Relaxed crystal structures

Ge2SiO6 (P42/mnm), relaxed in HSEsol:
{"group": "P4_2/mnm", "cell": {"a": 4.299, "c": 8.352}, "sites": [["Si", "2a", 0, 0, 0], ["Ge", "4e", 0, 0, 0.3336], ["O", "4f", 0.2972, 0.2972, 0], ["O", "8j", 0.3099, 0.3099, 0.3401]]}

MgZnO2 (P2/m), relaxed in r2SCAN:
{"group": "P2/m", "cell": {"a": 5.36, "b": 3.013, "c": 5.163, "beta": 95.64}, "sites": [["Mg", "1a", 0, 0, 0], ["Mg", "1e", 0.5, 0.5, 0], ["Zn", "2m", 0.2651, 0, 0.5609], ["O", "2m", 0.3632, 0, 0.2205], ["O", "2n", 0.8473, 0.5, 0.2279]]}
